Relaxed structures: CuBi with Al on 2 of 12 Bi sites

The cell and atoms relaxed within their starting symmetry. The learned potential PET-MAD chose the sites of any additives.

The crystal (Al2Bi10Cu12), relaxed in r2SCAN:
{"group": "P-1", "cell": {"a": 6.553, "b": 9.152, "c": 9.577, "alpha": 69.84, "beta": 80.73, "gamma": 74.05}, "sites": [["Al", "2i", 0.4427, 0.1507, 0.2033], ["Bi", "2i", 0.0301, 0.2662, 0.8136], ["Bi", "2i", 0.0435, 0.7116, 0.8472], ["Bi", "2i", 0.2122, 0.735, 0.4906], ["Bi", "2i", 0.2876, 0.3153, 0.4275], ["Bi", "2i", 0.4882, 0.6844, 0.1182], ["Cu", "1d", 0.5, 0, 0], ["Cu", "1f", 0.5, 0, 0.5], ["Cu", "2i", 0.1418, 0.0592, 0.4005], ["Cu", "2i", 0.1737, 0.0113, 0.6676], ["Cu", "2i", 0.1796, 0.9312, 0.9355], ["Cu", "2i", 0.1878, 0.9649, 0.1841], ["Cu", "2i", 0.4472, 0.1382, 0.7111]]}
